Relaxed structures from a DFT study of H2S adsorbed on bare 4H-SiC(11-20)

They can include metastable forms and reference structures, such as a clean host or a free molecule. Learned potentials proposed many of the starting structures, and made any amorphous part.

A slab (C56H2SSi56), relaxed in r2SCAN+rVV10 with the first 48 atoms held:
115
Lattice="10.6518 0 0 0 10.0683 0 0 0 26" pbc="T T F"
C 5.322 3.176 5
C 10.648 3.176 5
C 0.009 8.21 5
C 5.334 8.21 5
C 3.58 0.685 5.093
C 8.906 0.686 5.093
C 1.751 5.72 5.093
C 7.077 5.72 5.093
Si 0.177 4.915 5.233
Si 5.503 4.915 5.233
Si 5.154 9.95 5.233
Si 10.48 9.95 5.233
Si 3.742 2.418 5.278
Si 9.068 2.418 5.278
Si 1.589 7.452 5.278
Si 6.915 7.453 5.278
Si 2.654 0.008 6.533
Si 7.98 0.009 6.532
C 0.896 0.635 6.545
C 6.222 0.635 6.545
Si 0.884 2.519 6.497
Si 6.21 2.519 6.497
Si 2.677 5.043 6.533
Si 8.003 5.043 6.533
C 4.435 5.669 6.545
C 9.761 5.669 6.545
Si 4.447 7.553 6.497
Si 9.773 7.553 6.497
C 2.646 3.164 6.559
C 7.971 3.164 6.558
C 2.685 8.198 6.559
C 8.011 8.198 6.559
C 3.536 0.614 8.109
C 8.862 0.615 8.109
Si 3.553 2.506 8.117
Si 8.879 2.507 8.117
C 0.009 3.133 8.095
C 5.335 3.133 8.095
Si 0.018 5.021 8.114
Si 5.344 5.021 8.114
C 1.795 5.648 8.109
C 7.121 5.649 8.109
Si 1.778 7.54 8.117
Si 7.104 7.542 8.118
C 5.322 8.167 8.096
C 10.648 8.167 8.095
Si 5.313 10.055 8.114
Si 10.639 10.055 8.114
C 0.887 0.619 9.639
C 6.213 0.617 9.645
Si 0.881 2.519 9.643
Si 6.21 2.513 9.645
C 2.66 3.143 9.643
C 7.985 3.143 9.647
Si 2.664 5.029 9.648
Si 7.998 5.03 9.646
C 4.444 5.65 9.645
Si 4.448 7.544 9.643
Si 9.773 7.538 9.641
C 2.671 8.177 9.644
C 7.999 8.179 9.65
Si 2.663 10.064 9.643
Si 7.988 10.067 9.646
C 9.775 5.649 9.654
C 3.54 0.614 11.176
C 8.862 0.615 11.184
Si 3.554 2.509 11.171
Si 8.881 2.512 11.178
C 0.006 3.138 11.182
C 5.337 3.131 11.195
Si 0.009 5.025 11.216
Si 5.341 5.019 11.176
C 1.788 5.646 11.181
C 7.12 5.646 11.183
Si 1.783 7.531 11.17
Si 7.102 7.535 11.173
C 0.006 8.173 11.195
C 5.322 8.167 11.194
Si 5.316 10.056 11.175
Si 10.637 10.061 11.16
Si 2.658 0.01 12.747
C 0.903 0.633 12.707
C 6.225 0.634 12.749
C 2.642 3.16 12.721
C 7.978 3.161 12.747
C 4.417 5.666 12.737
Si 9.769 7.523 12.732
C 2.678 8.199 12.72
C 8.02 8.196 12.743
Si 7.984 0.008 12.762
Si 0.874 2.532 12.775
Si 6.214 2.52 12.798
Si 2.653 5.04 12.764
Si 8.016 5.045 12.76
C 9.778 5.657 12.787
Si 4.441 7.549 12.784
Si 3.726 2.419 14.008
Si 9.094 2.418 14.028
Si 5.478 4.91 14.046
Si 6.892 7.452 14.001
Si 10.501 10.058 14.045
Si 1.682 7.423 14.052
Si 5.146 9.955 14.054
C 3.57 0.684 14.194
C 8.891 0.676 14.223
C 1.732 5.702 14.192
C 7.046 5.721 14.18
C 0.026 3.139 14.267
C 5.31 3.172 14.288
C 5.321 8.215 14.28
C 0.066 8.273 14.296
Si 0.069 4.952 14.362
H 10.172 7.878 15.16
H 8.569 5.458 15.753
S 9.835 5.586 16.227

A slab (C56H2SSi56), relaxed in r2SCAN+rVV10 with the first 48 atoms held:
115
Lattice="10.6518 0 0 0 10.0683 0 0 0 26" pbc="T T F"
C 5.322 3.176 5
C 10.648 3.176 5
C 0.009 8.21 5
C 5.334 8.21 5
C 3.58 0.685 5.093
C 8.906 0.686 5.093
C 1.751 5.72 5.093
C 7.077 5.72 5.093
Si 0.177 4.915 5.233
Si 5.503 4.915 5.233
Si 5.154 9.95 5.233
Si 10.48 9.95 5.233
Si 3.742 2.418 5.278
Si 9.068 2.418 5.278
Si 1.589 7.452 5.278
Si 6.915 7.453 5.278
Si 2.654 0.008 6.533
Si 7.98 0.009 6.532
C 0.896 0.635 6.545
C 6.222 0.635 6.545
Si 0.884 2.519 6.497
Si 6.21 2.519 6.497
Si 2.677 5.043 6.533
Si 8.003 5.043 6.533
C 4.435 5.669 6.545
C 9.761 5.669 6.545
Si 4.447 7.553 6.497
Si 9.773 7.553 6.497
C 2.646 3.164 6.559
C 7.971 3.164 6.558
C 2.685 8.198 6.559
C 8.011 8.198 6.559
C 3.536 0.614 8.109
C 8.862 0.615 8.109
Si 3.553 2.506 8.117
Si 8.879 2.507 8.117
C 0.009 3.133 8.095
C 5.335 3.133 8.095
Si 0.018 5.021 8.114
Si 5.344 5.021 8.114
C 1.795 5.648 8.109
C 7.121 5.649 8.109
Si 1.778 7.54 8.117
Si 7.104 7.542 8.118
C 5.322 8.167 8.096
C 10.648 8.167 8.095
Si 5.313 10.055 8.114
Si 10.639 10.055 8.114
C 0.888 0.616 9.645
Si 0.883 2.509 9.643
Si 6.21 2.504 9.64
C 2.659 3.143 9.644
C 7.985 3.144 9.649
Si 2.667 5.03 9.643
Si 7.995 5.032 9.646
C 4.444 5.653 9.639
C 9.771 5.651 9.645
Si 9.773 7.548 9.646
Si 4.449 7.552 9.643
C 2.67 8.176 9.643
C 7.998 8.177 9.647
Si 2.667 10.063 9.648
Si 7.986 10.065 9.646
C 6.209 0.615 9.652
C 3.543 0.612 11.181
C 8.864 0.611 11.181
Si 3.547 2.496 11.17
Si 8.881 2.5 11.174
C 0.009 3.132 11.195
C 5.324 3.139 11.194
Si 0.015 5.021 11.176
Si 5.346 5.027 11.16
C 1.791 5.647 11.177
C 7.12 5.649 11.184
Si 1.776 7.543 11.171
Si 7.102 7.546 11.178
C 5.325 8.171 11.183
C 10.645 8.165 11.196
Si 5.322 10.059 11.211
Si 10.643 10.054 11.178
C 0.915 0.631 12.743
Si 6.216 2.491 12.728
C 2.652 3.164 12.721
C 7.963 3.164 12.741
Si 2.672 5.044 12.748
C 4.428 5.666 12.707
C 9.758 5.668 12.749
C 2.689 8.194 12.721
C 8.004 8.195 12.746
Si 2.68 0.005 12.766
Si 7.969 0.01 12.759
C 6.208 0.625 12.776
Si 0.887 2.514 12.788
Si 7.999 5.043 12.762
Si 4.455 7.565 12.773
Si 9.768 7.554 12.799
Si 3.653 2.389 14.05
Si 9.085 2.417 14.007
Si 5.484 5.024 14.043
Si 1.603 7.452 14.007
Si 6.892 7.457 14.033
Si 10.499 9.944 14.049
Si 0.184 4.92 14.056
C 3.614 0.668 14.191
C 8.933 0.691 14.171
C 1.761 5.717 14.195
C 7.093 5.713 14.225
C 0.008 3.182 14.285
C 5.267 3.239 14.297
C 0.02 8.206 14.288
C 5.302 8.172 14.267
Si 5.283 9.984 14.338
H 5.815 2.847 15.162
S 6.347 0.527 16.136
H 5.238 0.294 16.868

A slab (C56H2SSi56), relaxed in r2SCAN+rVV10 with the first 48 atoms held:
115
Lattice="10.6518 0 0 0 10.0683 0 0 0 26" pbc="T T F"
C 5.322 3.176 5
C 10.648 3.176 5
C 0.009 8.21 5
C 5.334 8.21 5
C 3.58 0.685 5.093
C 8.906 0.686 5.093
C 1.751 5.72 5.093
C 7.077 5.72 5.093
Si 0.177 4.915 5.233
Si 5.503 4.915 5.233
Si 5.154 9.95 5.233
Si 10.48 9.95 5.233
Si 3.742 2.418 5.278
Si 9.068 2.418 5.278
Si 1.589 7.452 5.278
Si 6.915 7.453 5.278
Si 2.654 0.008 6.533
Si 7.98 0.009 6.532
C 0.896 0.635 6.545
C 6.222 0.635 6.545
Si 0.884 2.519 6.497
Si 6.21 2.519 6.497
Si 2.677 5.043 6.533
Si 8.003 5.043 6.533
C 4.435 5.669 6.545
C 9.761 5.669 6.545
Si 4.447 7.553 6.497
Si 9.773 7.553 6.497
C 2.646 3.164 6.559
C 7.971 3.164 6.558
C 2.685 8.198 6.559
C 8.011 8.198 6.559
C 3.536 0.614 8.109
C 8.862 0.615 8.109
Si 3.553 2.506 8.117
Si 8.879 2.507 8.117
C 0.009 3.133 8.095
C 5.335 3.133 8.095
Si 0.018 5.021 8.114
Si 5.344 5.021 8.114
C 1.795 5.648 8.109
C 7.121 5.649 8.109
Si 1.778 7.54 8.117
Si 7.104 7.542 8.118
C 5.322 8.167 8.096
C 10.648 8.167 8.095
Si 5.313 10.055 8.114
Si 10.639 10.055 8.114
C 0.888 0.618 9.642
C 6.211 0.617 9.644
Si 0.886 2.512 9.643
Si 6.207 2.515 9.648
C 7.987 3.143 9.642
Si 2.677 5.031 9.644
Si 7.987 5.029 9.645
C 9.768 5.652 9.641
Si 4.454 7.54 9.648
Si 9.768 7.547 9.639
C 2.675 8.178 9.646
C 7.995 8.178 9.645
Si 2.666 10.066 9.644
Si 7.986 10.065 9.643
C 2.661 3.143 9.65
C 4.45 5.647 9.655
C 3.54 0.613 11.178
C 8.863 0.614 11.179
Si 3.564 2.506 11.178
Si 8.876 2.506 11.171
C 0.011 3.132 11.195
C 5.337 3.135 11.193
Si 0.015 5.015 11.16
Si 5.338 5.024 11.218
C 7.119 5.647 11.175
C 1.787 5.652 11.189
Si 1.773 7.546 11.162
Si 7.102 7.536 11.176
C 5.322 8.162 11.196
C 10.647 8.171 11.187
Si 5.319 10.05 11.178
Si 10.636 10.06 11.166
C 0.902 0.638 12.737
C 6.224 0.633 12.739
C 7.975 3.163 12.72
Si 2.712 5.027 12.714
C 9.762 5.675 12.721
C 2.695 8.198 12.732
C 8.011 8.196 12.728
Si 2.665 0.017 12.753
Si 7.974 0.003 12.753
Si 0.893 2.52 12.791
Si 6.204 2.524 12.799
C 2.655 3.157 12.752
Si 7.979 5.046 12.755
C 4.451 5.651 12.785
Si 4.465 7.528 12.803
Si 9.758 7.553 12.769
Si 3.787 2.403 14.032
Si 9.047 2.419 14.01
Si 0.103 4.892 14.028
Si 6.94 7.433 14.039
Si 1.586 7.509 13.989
Si 10.48 9.964 14.034
Si 5.16 9.943 14.057
C 3.577 0.667 14.199
C 8.909 0.684 14.194
C 1.726 5.701 14.224
C 7.079 5.706 14.173
C 5.358 3.152 14.29
C 10.64 3.168 14.298
C 0.008 8.211 14.263
C 5.351 8.208 14.284
Si 5.417 4.967 14.354
H 2.28 5.404 15.124
S 4.51 5.616 16.22
H 4.497 4.355 16.693

A slab (C56H2SSi56), relaxed in r2SCAN+rVV10 with the first 48 atoms held:
115
Lattice="10.6518 0 0 0 10.0683 0 0 0 26" pbc="T T F"
C 5.322 3.176 5
C 10.648 3.176 5
C 0.009 8.21 5
C 5.334 8.21 5
C 3.58 0.685 5.093
C 8.906 0.686 5.093
C 1.751 5.72 5.093
C 7.077 5.72 5.093
Si 0.177 4.915 5.233
Si 5.503 4.915 5.233
Si 5.154 9.95 5.233
Si 10.48 9.95 5.233
Si 3.742 2.418 5.278
Si 9.068 2.418 5.278
Si 1.589 7.452 5.278
Si 6.915 7.453 5.278
Si 2.654 0.008 6.533
Si 7.98 0.009 6.532
C 0.896 0.635 6.545
C 6.222 0.635 6.545
Si 0.884 2.519 6.497
Si 6.21 2.519 6.497
Si 2.677 5.043 6.533
Si 8.003 5.043 6.533
C 4.435 5.669 6.545
C 9.761 5.669 6.545
Si 4.447 7.553 6.497
Si 9.773 7.553 6.497
C 2.646 3.164 6.559
C 7.971 3.164 6.558
C 2.685 8.198 6.559
C 8.011 8.198 6.559
C 3.536 0.614 8.109
C 8.862 0.615 8.109
Si 3.553 2.506 8.117
Si 8.879 2.507 8.117
C 0.009 3.133 8.095
C 5.335 3.133 8.095
Si 0.018 5.021 8.114
Si 5.344 5.021 8.114
C 1.795 5.648 8.109
C 7.121 5.649 8.109
Si 1.778 7.54 8.117
Si 7.104 7.542 8.118
C 5.322 8.167 8.096
C 10.648 8.167 8.095
Si 5.313 10.055 8.114
Si 10.639 10.055 8.114
C 0.886 0.617 9.645
C 6.212 0.618 9.645
Si 0.883 2.512 9.645
Si 6.208 2.514 9.648
C 2.659 3.143 9.646
C 7.986 3.144 9.645
Si 2.671 5.03 9.644
Si 7.992 5.03 9.647
C 4.448 5.649 9.646
C 9.77 5.651 9.645
Si 4.45 7.543 9.644
Si 9.773 7.545 9.643
C 2.673 8.177 9.644
C 7.998 8.178 9.644
Si 2.663 10.064 9.645
Si 7.988 10.065 9.645
C 3.537 0.613 11.181
C 8.862 0.615 11.182
Si 3.556 2.506 11.173
Si 8.876 2.507 11.175
C 0.008 3.131 11.197
C 5.335 3.134 11.196
Si 0.016 5.019 11.175
Si 5.34 5.024 11.191
C 1.792 5.646 11.18
C 7.12 5.648 11.181
Si 1.777 7.538 11.168
Si 7.105 7.538 11.171
C 5.325 8.169 11.194
C 10.649 8.166 11.193
Si 5.314 10.057 11.175
Si 10.638 10.055 11.173
C 0.898 0.633 12.744
C 6.22 0.634 12.748
C 2.649 3.158 12.735
C 7.968 3.163 12.734
Si 2.686 5.04 12.749
C 4.441 5.662 12.742
C 9.759 5.666 12.746
C 2.687 8.195 12.728
C 8.015 8.2 12.726
Si 2.656 0.006 12.755
Si 7.979 0.009 12.758
Si 0.887 2.516 12.793
Si 6.199 2.526 12.804
Si 7.99 5.044 12.765
Si 4.449 7.541 12.779
Si 9.771 7.55 12.787
Si 3.754 2.409 14.015
Si 9.066 2.419 14.01
Si 6.935 7.444 14.012
Si 1.584 7.45 13.996
Si 0.178 4.912 14.051
Si 5.154 9.942 14.055
Si 10.481 9.948 14.05
C 3.579 0.673 14.203
C 8.909 0.685 14.199
Si 5.428 4.963 14.187
C 1.759 5.715 14.204
C 7.068 5.713 14.194
C 5.323 3.177 14.302
C 10.65 3.174 14.294
C 0.009 8.207 14.287
C 5.344 8.198 14.293
S 4.353 5.889 16.083
H 4.095 4.693 16.672
H 5.537 5.995 16.729
